BaCdOSe (P63mc)

This crystal was derived from BaCdOS (P63mc; itself a constructed crystal) by replacing S by Se.

Method
Structure relaxed by r2SCAN in the program VASP. Also run on that structure: the hybrid HSE06 (VASP).

Computing times, on virtual CPUs of a shared Intel Xeon server
Method | k-points | One run
r2SCAN (VASP) | 7×7×2 | 3.6 min on 1 CPU
mBJ (VASP) | 7×7×2 | 4.8 min on 1 CPU
mTASK (VASP) | 7×7×2 | 3.3 min on 1 CPU
DD-RSH-CAM (VASP) | 4×4×1 | 8 min on 1 CPU
HSE06 (VASP) | 5×5×2 | 12 min on 8 CPUs
One run is the wall time to compute the 8-atom cell from scratch, at fixed geometry with those k-points, plus any analysis of its bands, orbitals and charges, which differs between methods. One run of DD-RSH-CAM (VASP) leaves out the run for its permittivity. Semilocal runs correct the energies, forces and stresses of HSE06 (VASP) for a coarse k-mesh, and a single run's time leaves them out.

For the thermal conductivity, force constants were fitted to randomly displaced supercells, with k-meshes of their own, for the phonons' Boltzmann equation with three-phonon, four-phonon and isotope scattering. The crystal is perfect, ordered and at its 0 K volume, and conduction and scattering by electrons are left out. With r2SCAN or PBEsol, half of about 90 measured crystals came within a fifth and nine in ten within a factor of 2, not counting the softest and most anharmonic, for which no value is given. Where no program gave Born charges under r2SCAN, PBEsol's were used, which in eleven tests changed a value by up to 4%. A random alloy can conduct several times less than an ordered one, and tens of times less if its masses differ widely. A learned potential lacks long-range dipole forces, and is typically 10 to 25% from DFT. The HSE06 k-mesh is coarse, which can put its gap about 0.05 eV off.

Structure
The crystal is hexagonal (P63mc). Its primitive cell in fractional coordinates:
a, b, c = 4.308, 4.308, 12.701 Å; α, β, γ = 90°, 90°, 120°
O 0 0 0.0606
O 0 0 0.5606
Se 0.3333 0.6667 0.3086
Se 0.6667 0.3333 0.8086
Cd 0 0 0.2292
Cd 0 0 0.7292
Ba 0.3333 0.6667 0.0064
Ba 0.6667 0.3333 0.5064

Properties
Method | Band gap (eV) | Formation energy (eV/atom) | Volume per atom (Å³) | Mean lattice thermal conductivity at 300 K (W/(m K))
r2SCAN | 2.10 | −1.894 | 25.52 | 3.26
HSE06 | 2.62 | n/a | n/a | n/a

In r2SCAN the gap is direct; the valence edge is mainly Se p; the conduction edge is mainly Cd s and Se s. mTASK in the program VASP disagrees on the band gap, giving 3.32 eV.

Stability
At 0 K, r2SCAN finds no imaginary vibration at the zone centre.